Relaxed structures from a DFT study of Cr on Ti's site at the prismatic ⟨a⟩ edge dislocation in Ti (P63/mmc)

They can include metastable forms and reference structures, such as a clean host or a free molecule. Learned potentials proposed many of the starting structures, and made any amorphous part.

The defect in the dipole's cell (CrTi647), relaxed in PBEsol with the first 422 atoms held:
648
Lattice="39.0903 0 0 1.3669 30.2865 0 0 0 9.1859" pbc="T T T"
Ti 23.411 1.481 0.001
Ti 20.424 1.571 0.001
Ti 2.349 1.72 0.001
Ti 17.387 1.731 0.001
Ti 5.351 1.794 0.001
Ti 8.366 1.8 0.001
Ti 11.387 1.804 0.001
Ti 14.396 1.802 0.001
Ti 24.913 3.932 0.001
Ti 27.893 3.876 0.001
Ti 21.937 4.013 0.001
Ti 36.849 3.979 0.001
Ti 0.764 4.079 0.001
Ti 18.945 4.115 0.001
Ti 3.854 4.269 0.001
Ti 6.862 4.295 0.001
Ti 9.87 4.295 0.001
Ti 12.877 4.305 0.001
Ti 15.878 4.289 0.001
Ti 26.432 6.398 0.001
Ti 29.382 6.362 0.001
Ti 32.337 6.375 0.001
Ti 35.302 6.436 0.001
Ti 23.477 6.478 0.001
Ti 38.282 6.525 0.001
Ti 2.228 6.642 0.002
Ti 20.506 6.574 0.001
Ti 17.483 6.685 0.001
Ti 5.391 6.898 0.001
Ti 8.375 6.884 0.002
Ti 11.351 6.891 0.001
Ti 14.333 6.92 0.001
Ti 27.943 8.894 0.002
Ti 30.827 8.877 0.002
Ti 33.71 8.913 0.002
Ti 25.071 8.961 0.001
Ti 36.578 9 0.001
Ti 22.211 9.059 0.001
Ti 39.423 9.109 0.001
Ti 19.377 9.171 0.001
Ti 3.113 9.296 0.001
Ti 16.602 9.344 0.001
Ti 5.839 9.607 0.001
Ti 8.523 9.632 0
Ti 11.192 9.638 0.001
Ti 13.875 9.627 0
Ti 29.385 11.42 0.002
Ti 32.224 11.43 0.001
Ti 26.554 11.479 0.002
Ti 35.054 11.508 0.001
Ti 23.729 11.575 0.001
Ti 37.869 11.627 0.001
Ti 20.923 11.703 0.001
Ti 1.561 11.802 0.001
Ti 18.141 11.864 0.001
Ti 4.327 12.024 0.001
Ti 15.372 12.058 0
Ti 7.117 12.158 0
Ti 9.85 12.176 0
Ti 12.583 12.172 0
Ti 25.189 14.102 0.001
Ti 22.401 14.231 0.001
Ti 19.621 14.385 0.001
Ti 2.85 14.49 0
Ti 16.836 14.532 0
Ti 5.649 14.619 0
Ti 14.035 14.642 0
Ti 8.451 14.713 0
Ti 11.234 14.721 0
Ti 23.858 16.759 0.001
Ti 21.082 16.904 0.001
Ti 18.288 17.035 0.001
Ti 15.478 17.134 0
Ti 7.008 17.199 0
Ti 12.66 17.216 0
Ti 9.834 17.254 0
Ti 22.557 19.407 0.001
Ti 19.756 19.527 0.001
Ti 16.933 19.626 0.001
Ti 8.393 19.742 0
Ti 14.098 19.705 0
Ti 11.25 19.751 0
Ti 21.252 21.999 0.001
Ti 18.423 22.095 0.001
Ti 6.919 22.209 0
Ti 9.806 22.24 0
Ti 12.693 22.23 0
Ti 15.567 22.177 0
Ti 17.145 24.63 0.001
Ti 20.098 24.551 0.001
Ti 8.299 24.703 0.001
Ti 11.252 24.716 0.001
Ti 14.201 24.69 0
Ti 21.702 26.948 0.001
Ti 6.763 27.138 0.001
Ti 15.732 27.129 0.001
Ti 18.709 27.059 0.001
Ti 9.754 27.17 0.001
Ti 12.748 27.167 0.001
Ti 23.264 29.322 0.001
Ti 20.234 29.476 0.001
Ti 5.241 29.573 0.001
Ti 8.236 29.614 0.001
Ti 11.249 29.623 0.001
Ti 14.257 29.614 0.001
Ti 17.243 29.571 0.001
Ti 21.884 0.766 2.297
Ti 18.854 0.921 2.297
Ti 3.864 1.004 2.298
Ti 6.856 1.041 2.298
Ti 9.875 1.048 2.298
Ti 12.889 1.037 2.298
Ti 15.872 0.995 2.297
Ti 26.385 3.129 2.298
Ti 23.403 3.187 2.298
Ti 20.412 3.292 2.297
Ti 38.373 3.281 2.298
Ti 2.346 3.454 2.298
Ti 5.339 3.489 2.298
Ti 8.357 3.471 2.298
Ti 11.383 3.473 2.298
Ti 14.395 3.491 2.297
Ti 17.376 3.454 2.297
Ti 24.949 5.619 2.298
Ti 27.9 5.572 2.298
Ti 30.854 5.567 2.298
Ti 33.814 5.604 2.298
Ti 22 5.694 2.297
Ti 36.776 5.669 2.298
Ti 0.678 5.772 2.298
Ti 19.022 5.796 2.297
Ti 3.771 5.925 2.298
Ti 6.843 5.861 2.298
Ti 9.865 5.852 2.298
Ti 12.887 5.869 2.298
Ti 15.95 5.94 2.297
Ti 29.377 8.042 2.298
Ti 23.627 8.146 2.298
Ti 26.494 8.072 2.298
Ti 32.266 8.056 2.298
Ti 35.148 8.111 2.298
Ti 20.787 8.239 2.297
Ti 38.002 8.199 2.298
Ti 1.756 8.311 2.298
Ti 7.156 8.42 2.299
Ti 9.861 8.409 2.297
Ti 12.566 8.43 2.298
Ti 17.958 8.35 2.297
Ti 4.507 8.522 2.297
Ti 15.214 8.545 2.297
Ti 27.948 10.547 2.298
Ti 30.805 10.533 2.298
Ti 25.107 10.613 2.298
Ti 33.66 10.571 2.298
Ti 22.278 10.708 2.297
Ti 36.501 10.655 2.298
Ti 19.467 10.822 2.297
Ti 39.325 10.765 2.298
Ti 3.027 10.933 2.298
Ti 8.491 11.031 2.296
Ti 11.216 11.036 2.297
Ti 16.682 10.976 2.297
Ti 5.783 11.106 2.297
Ti 13.925 11.126 2.296
Ti 26.55 13.103 2.298
Ti 23.738 13.198 2.298
Ti 20.94 13.322 2.297
Ti 1.539 13.408 2.297
Ti 18.159 13.468 2.297
Ti 4.312 13.583 2.297
Ti 15.382 13.616 2.296
Ti 7.101 13.678 2.296
Ti 9.845 13.676 2.296
Ti 12.59 13.691 2.296
Ti 25.184 15.696 2.298
Ti 22.398 15.835 2.297
Ti 19.62 15.993 2.297
Ti 16.836 16.133 2.297
Ti 5.642 16.208 2.297
Ti 14.029 16.231 2.296
Ti 8.444 16.283 2.297
Ti 11.225 16.29 2.296
Ti 21.103 18.517 2.297
Ti 18.306 18.656 2.297
Ti 6.988 18.82 2.297
Ti 12.653 18.835 2.297
Ti 15.484 18.76 2.297
Ti 9.82 18.866 2.297
Ti 22.653 21.05 2.297
Ti 19.839 21.173 2.297
Ti 16.987 21.277 2.297
Ti 8.358 21.395 2.297
Ti 11.242 21.402 2.297
Ti 14.12 21.357 2.297
Ti 21.61 23.662 2.297
Ti 15.668 23.847 2.297
Ti 18.626 23.76 2.297
Ti 6.816 23.886 2.297
Ti 9.772 23.919 2.297
Ti 12.721 23.905 2.297
Ti 20.179 26.227 2.297
Ti 17.201 26.312 2.297
Ti 8.265 26.399 2.297
Ti 11.247 26.414 2.297
Ti 14.226 26.38 2.297
Ti 21.695 28.668 2.297
Ti 6.75 28.849 2.297
Ti 15.731 28.833 2.297
Ti 18.706 28.764 2.297
Ti 9.744 28.885 2.297
Ti 12.745 28.879 2.297
Ti 23.411 1.481 4.594
Ti 20.424 1.571 4.594
Ti 2.349 1.72 4.594
Ti 17.387 1.73 4.594
Ti 5.351 1.794 4.594
Ti 8.366 1.8 4.594
Ti 11.387 1.803 4.594
Ti 14.396 1.802 4.594
Ti 24.913 3.932 4.594
Ti 27.893 3.875 4.594
Ti 21.937 4.013 4.594
Ti 36.849 3.979 4.594
Ti 0.764 4.079 4.594
Ti 18.945 4.115 4.594
Ti 3.854 4.269 4.594
Ti 6.862 4.295 4.594
Ti 9.87 4.295 4.594
Ti 12.877 4.305 4.594
Ti 15.878 4.289 4.594
Ti 26.432 6.398 4.594
Ti 29.382 6.362 4.594
Ti 32.337 6.375 4.594
Ti 35.302 6.436 4.594
Ti 23.477 6.478 4.594
Ti 38.282 6.525 4.594
Ti 2.228 6.642 4.595
Ti 20.506 6.574 4.594
Ti 17.483 6.685 4.594
Ti 5.39 6.898 4.594
Ti 8.375 6.884 4.595
Ti 11.351 6.89 4.594
Ti 14.332 6.92 4.594
Ti 27.943 8.894 4.594
Ti 30.827 8.877 4.595
Ti 33.71 8.913 4.595
Ti 25.071 8.961 4.594
Ti 36.578 9 4.594
Ti 22.211 9.059 4.594
Ti 39.423 9.109 4.594
Ti 19.377 9.171 4.594
Ti 3.113 9.296 4.594
Ti 16.602 9.344 4.594
Ti 5.839 9.607 4.594
Ti 8.523 9.632 4.593
Ti 11.192 9.638 4.594
Ti 13.875 9.628 4.593
Ti 29.385 11.419 4.595
Ti 32.224 11.43 4.594
Ti 26.554 11.479 4.594
Ti 35.054 11.508 4.594
Ti 23.729 11.575 4.594
Ti 37.869 11.626 4.594
Ti 20.923 11.703 4.594
Ti 1.561 11.802 4.594
Ti 18.142 11.864 4.594
Ti 4.327 12.024 4.593
Ti 15.372 12.058 4.593
Ti 7.117 12.158 4.593
Ti 9.85 12.176 4.593
Ti 12.583 12.172 4.593
Ti 25.189 14.102 4.594
Ti 22.401 14.23 4.594
Ti 19.621 14.385 4.594
Ti 2.85 14.49 4.593
Ti 16.836 14.532 4.593
Ti 5.649 14.619 4.593
Ti 14.035 14.642 4.593
Ti 8.451 14.714 4.593
Ti 11.234 14.721 4.593
Ti 23.858 16.759 4.594
Ti 21.082 16.904 4.594
Ti 18.288 17.035 4.594
Ti 15.478 17.134 4.593
Ti 7.008 17.199 4.593
Ti 12.66 17.216 4.593
Ti 9.834 17.254 4.593
Ti 22.557 19.407 4.594
Ti 19.756 19.527 4.594
Ti 16.933 19.626 4.593
Ti 8.393 19.742 4.593
Ti 14.098 19.705 4.593
Ti 11.25 19.751 4.593
Ti 21.252 21.999 4.594
Ti 18.423 22.095 4.593
Ti 6.919 22.209 4.593
Ti 9.806 22.24 4.593
Ti 12.693 22.23 4.593
Ti 15.567 22.177 4.593
Ti 17.145 24.63 4.593
Ti 20.098 24.551 4.594
Ti 8.299 24.703 4.593
Ti 11.252 24.716 4.593
Ti 14.201 24.69 4.593
Ti 21.702 26.948 4.594
Ti 6.763 27.138 4.594
Ti 15.732 27.129 4.594
Ti 18.709 27.059 4.594
Ti 9.754 27.17 4.594
Ti 12.748 27.167 4.594
Ti 23.264 29.322 4.594
Ti 20.234 29.476 4.594
Ti 5.241 29.573 4.594
Ti 8.236 29.614 4.594
Ti 11.249 29.623 4.594
Ti 14.257 29.615 4.594
Ti 17.243 29.571 4.594
Ti 21.884 0.766 6.89
Ti 18.854 0.92 6.89
Ti 3.864 1.004 6.89
Ti 6.856 1.041 6.891
Ti 9.875 1.048 6.891
Ti 12.889 1.037 6.89
Ti 15.872 0.995 6.89
Ti 26.385 3.129 6.891
Ti 23.403 3.187 6.89
Ti 20.412 3.292 6.89
Ti 38.373 3.281 6.891
Ti 2.346 3.454 6.891
Ti 5.339 3.489 6.891
Ti 8.357 3.471 6.891
Ti 11.383 3.473 6.891
Ti 14.395 3.491 6.89
Ti 17.376 3.454 6.89
Ti 24.949 5.619 6.891
Ti 27.901 5.572 6.891
Ti 30.854 5.567 6.891
Ti 33.814 5.604 6.891
Ti 22 5.694 6.89
Ti 36.776 5.669 6.891
Ti 0.678 5.773 6.891
Ti 19.022 5.796 6.89
Ti 3.771 5.925 6.891
Ti 6.843 5.861 6.89
Ti 9.865 5.852 6.891
Ti 12.887 5.869 6.891
Ti 15.95 5.94 6.89
Ti 29.377 8.042 6.891
Ti 23.627 8.146 6.891
Ti 26.494 8.072 6.891
Ti 32.266 8.056 6.891
Ti 35.148 8.111 6.891
Ti 20.787 8.239 6.89
Ti 38.002 8.199 6.891
Ti 1.756 8.311 6.891
Ti 7.156 8.42 6.893
Ti 9.861 8.409 6.89
Ti 12.566 8.43 6.89
Ti 17.958 8.35 6.89
Ti 4.507 8.522 6.89
Ti 15.214 8.545 6.89
Ti 27.948 10.547 6.891
Ti 30.805 10.533 6.891
Ti 25.107 10.613 6.891
Ti 33.66 10.571 6.891
Ti 22.278 10.708 6.89
Ti 36.501 10.655 6.891
Ti 19.467 10.822 6.89
Ti 39.325 10.765 6.891
Ti 3.027 10.933 6.891
Ti 8.491 11.031 6.889
Ti 11.216 11.037 6.89
Ti 16.682 10.977 6.89
Ti 5.783 11.106 6.89
Ti 13.925 11.126 6.889
Ti 26.55 13.103 6.891
Ti 23.738 13.198 6.891
Ti 20.94 13.322 6.89
Ti 1.539 13.408 6.89
Ti 18.159 13.468 6.89
Ti 4.312 13.583 6.89
Ti 15.382 13.616 6.889
Ti 7.101 13.678 6.889
Ti 9.845 13.676 6.89
Ti 12.59 13.691 6.889
Ti 25.184 15.696 6.891
Ti 22.398 15.835 6.89
Ti 19.62 15.993 6.89
Ti 16.835 16.133 6.89
Ti 5.642 16.209 6.89
Ti 14.029 16.231 6.89
Ti 8.444 16.283 6.89
Ti 11.226 16.29 6.89
Ti 21.103 18.517 6.89
Ti 18.306 18.656 6.89
Ti 6.988 18.82 6.89
Ti 12.653 18.835 6.89
Ti 15.484 18.76 6.89
Ti 9.82 18.866 6.89
Ti 22.653 21.05 6.89
Ti 19.839 21.173 6.89
Ti 16.987 21.277 6.89
Ti 8.358 21.395 6.89
Ti 11.242 21.402 6.89
Ti 14.12 21.357 6.89
Ti 21.61 23.662 6.89
Ti 15.668 23.847 6.89
Ti 18.626 23.76 6.89
Ti 6.816 23.886 6.89
Ti 9.772 23.919 6.89
Ti 12.721 23.905 6.89
Ti 20.179 26.227 6.89
Ti 17.201 26.312 6.89
Ti 8.265 26.399 6.89
Ti 11.247 26.414 6.89
Ti 14.226 26.38 6.89
Ti 21.695 28.668 6.89
Ti 6.75 28.849 6.89
Ti 15.731 28.832 6.89
Ti 18.706 28.764 6.89
Ti 9.744 28.885 6.89
Ti 12.745 28.879 6.89
Ti 29.389 1.383 0.007
Ti 32.383 1.405 0.003
Ti 38.386 1.56 0.005
Ti 33.858 3.906 0.006
Ti 27.993 14.009 0.002
Ti 30.801 13.987 0.004
Ti 36.376 14.158 0.007
Ti 39.159 14.317 0
Ti 26.634 16.622 0.003
Ti 32.172 16.618 0.005
Ti 1.382 16.98 0.007
Ti 4.189 17.099 0
Ti 28.069 19.143 0.008
Ti 30.774 19.187 0.022
Ti 36.192 19.311 0.046
Ti 5.545 19.676 0.003
Ti 26.766 21.739 0.001
Ti 1.177 22.032 0.014
Ti 4.037 22.135 0.001
Ti 26.233 24.345 0.002
Ti 23.093 24.452 0.002
Ti 5.345 24.651 0.005
Ti 30.8 26.749 0.032
Ti 33.812 26.774 0.014
Ti 39.856 26.958 0.011
Ti 29.263 29.204 0.011
Ti 35.278 29.247 0.032
Ti 26.253 29.252 0.004
Ti 35.445 24.426 0.097
Ti 32.024 21.814 0.155
Ti 27.87 0.649 2.298
Ti 30.891 0.631 2.298
Ti 24.876 0.686 2.297
Ti 33.902 0.708 2.297
Ti 36.906 0.779 2.298
Ti 0.869 0.927 2.298
Ti 29.381 3.103 2.298
Ti 32.359 3.123 2.298
Ti 35.37 3.179 2.298
Ti 29.378 13.045 2.298
Ti 32.208 13.048 2.298
Ti 35.033 13.13 2.297
Ti 37.841 13.256 2.298
Ti 27.988 15.593 2.298
Ti 30.792 15.566 2.298
Ti 33.581 15.61 2.297
Ti 36.371 15.762 2.297
Ti 39.143 15.922 2.297
Ti 2.838 16.085 2.297
Ti 29.418 18.072 2.297
Ti 32.193 18.121 2.297
Ti 26.635 18.158 2.298
Ti 34.841 18.213 2.297
Ti 23.873 18.342 2.297
Ti 37.655 18.421 2.297
Ti 1.341 18.612 2.297
Ti 4.152 18.727 2.297
Ti 28.076 20.614 2.298
Ti 30.709 20.628 2.297
Ti 33.442 20.604 2.297
Ti 25.39 20.846 2.297
Ti 36.017 21.025 2.298
Ti 38.817 21.094 2.297
Ti 2.605 21.227 2.297
Ti 5.476 21.335 2.297
Ti 27.799 23.351 2.298
Ti 30.775 23.436 2.299
Ti 33.792 23.411 2.298
Ti 24.666 23.549 2.298
Ti 37.036 23.551 2.297
Ti 39.977 23.725 2.297
Ti 3.85 23.807 2.297
Ti 32.309 25.878 2.298
Ti 26.24 25.985 2.298
Ti 29.223 25.975 2.298
Ti 23.177 26.124 2.297
Ti 35.358 26.125 2.297
Ti 38.336 26.133 2.297
Ti 2.301 26.256 2.297
Ti 5.281 26.346 2.297
Ti 24.727 28.516 2.297
Ti 27.732 28.463 2.297
Ti 30.786 28.46 2.298
Ti 33.728 28.476 2.298
Ti 36.846 28.549 2.297
Ti 39.851 28.698 2.297
Ti 3.76 28.784 2.297
Ti 32.023 21.813 4.442
Ti 36.192 19.311 4.548
Ti 35.446 24.427 4.498
Ti 26.397 1.41 4.598
Ti 29.39 1.383 4.588
Ti 32.383 1.405 4.593
Ti 35.378 1.464 4.6
Ti 38.386 1.56 4.591
Ti 30.873 3.867 4.6
Ti 33.858 3.906 4.589
Ti 27.993 14.009 4.593
Ti 30.801 13.987 4.592
Ti 33.586 14.038 4.598
Ti 36.376 14.158 4.588
Ti 39.159 14.317 4.595
Ti 26.634 16.622 4.593
Ti 29.412 16.558 4.601
Ti 32.173 16.617 4.589
Ti 34.902 16.684 4.601
Ti 37.678 16.824 4.6
Ti 1.382 16.98 4.587
Ti 4.189 17.099 4.594
Ti 28.069 19.143 4.588
Ti 30.774 19.185 4.571
Ti 25.331 19.259 4.596
Ti 38.985 19.446 4.596
Ti 2.71 19.581 4.599
Ti 5.545 19.676 4.591
Ti 26.766 21.739 4.592
Ti 29.388 21.84 4.607
Ti 24.057 21.884 4.597
Ti 37.45 21.895 4.622
Ti 1.177 22.032 4.58
Ti 4.037 22.135 4.593
Ti 26.233 24.345 4.594
Ti 29.307 24.4 4.601
Ti 23.093 24.452 4.593
Ti 38.5 24.458 4.617
Ti 2.387 24.568 4.603
Ti 5.344 24.651 4.59
Ti 30.801 26.749 4.563
Ti 24.747 26.786 4.598
Ti 27.754 26.778 4.605
Ti 33.812 26.774 4.581
Ti 36.834 26.831 4.622
Ti 39.856 26.958 4.583
Ti 3.775 27.07 4.597
Ti 29.263 29.204 4.585
Ti 32.272 29.21 4.623
Ti 35.278 29.248 4.564
Ti 26.253 29.252 4.591
Ti 38.291 29.339 4.604
Ti 2.236 29.473 4.6
Ti 34.721 22.017 4.721
Ti 32.454 24.323 4.738
Ti 33.498 19.388 4.758
Ti 27.89 0.64 6.891
Ti 24.872 0.682 6.891
Ti 30.884 0.663 6.891
Ti 33.89 0.671 6.891
Ti 36.92 0.784 6.891
Ti 0.861 0.93 6.891
Ti 29.372 3.097 6.891
Ti 32.383 3.121 6.891
Ti 35.361 3.183 6.891
Ti 29.378 13.046 6.891
Ti 32.208 13.046 6.891
Ti 35.035 13.131 6.891
Ti 37.838 13.255 6.89
Ti 27.984 15.588 6.891
Ti 30.8 15.554 6.891
Ti 33.576 15.62 6.89
Ti 36.368 15.735 6.89
Ti 39.153 15.925 6.89
Ti 2.837 16.088 6.89
Ti 29.412 18.082 6.89
Ti 32.126 18.099 6.89
Ti 26.642 18.158 6.891
Ti 34.923 18.222 6.89
Ti 23.875 18.344 6.89
Ti 37.645 18.429 6.89
Ti 1.342 18.59 6.89
Ti 4.16 18.729 6.89
Ti 28.101 20.601 6.891
Ti 30.769 20.55 6.889
Ti 36.01 20.813 6.891
Ti 25.402 20.858 6.89
Ti 38.859 21.093 6.89
Ti 2.597 21.244 6.89
Ti 5.474 21.328 6.89
Ti 33.251 21.262 6.891
Ti 27.811 23.337 6.891
Ti 30.764 23.309 6.891
Ti 36.802 23.534 6.89
Ti 24.664 23.557 6.891
Cr 34.032 23.667 6.891
Ti 39.956 23.677 6.89
Ti 3.866 23.809 6.89
Ti 35.23 25.942 6.89
Ti 26.259 25.972 6.891
Ti 29.285 25.965 6.89
Ti 32.27 26.043 6.891
Ti 23.173 26.124 6.89
Ti 38.369 26.13 6.89
Ti 2.278 26.261 6.89
Ti 5.279 26.339 6.89
Ti 30.73 28.441 6.891
Ti 24.737 28.515 6.89
Ti 27.73 28.48 6.891
Ti 33.826 28.47 6.89
Ti 36.778 28.557 6.89
Ti 39.835 28.669 6.891
Ti 3.767 28.785 6.89
Ti 33.498 19.387 9.023
Ti 32.454 24.323 9.043
Ti 34.722 22.016 9.061
Ti 26.398 1.41 9.183
Ti 35.378 1.464 9.182
Ti 30.873 3.867 9.182
Ti 33.586 14.039 9.183
Ti 29.412 16.558 9.18
Ti 34.902 16.683 9.18
Ti 37.678 16.824 9.18
Ti 25.331 19.259 9.185
Ti 38.985 19.446 9.184
Ti 2.71 19.581 9.181
Ti 29.388 21.84 9.173
Ti 24.057 21.884 9.184
Ti 37.45 21.895 9.158
Ti 29.307 24.4 9.18
Ti 38.499 24.458 9.164
Ti 2.387 24.568 9.177
Ti 24.747 26.786 9.183
Ti 27.754 26.778 9.176
Ti 36.835 26.831 9.159
Ti 3.774 27.07 9.183
Ti 32.272 29.21 9.158
Ti 38.29 29.34 9.177
Ti 2.236 29.473 9.181
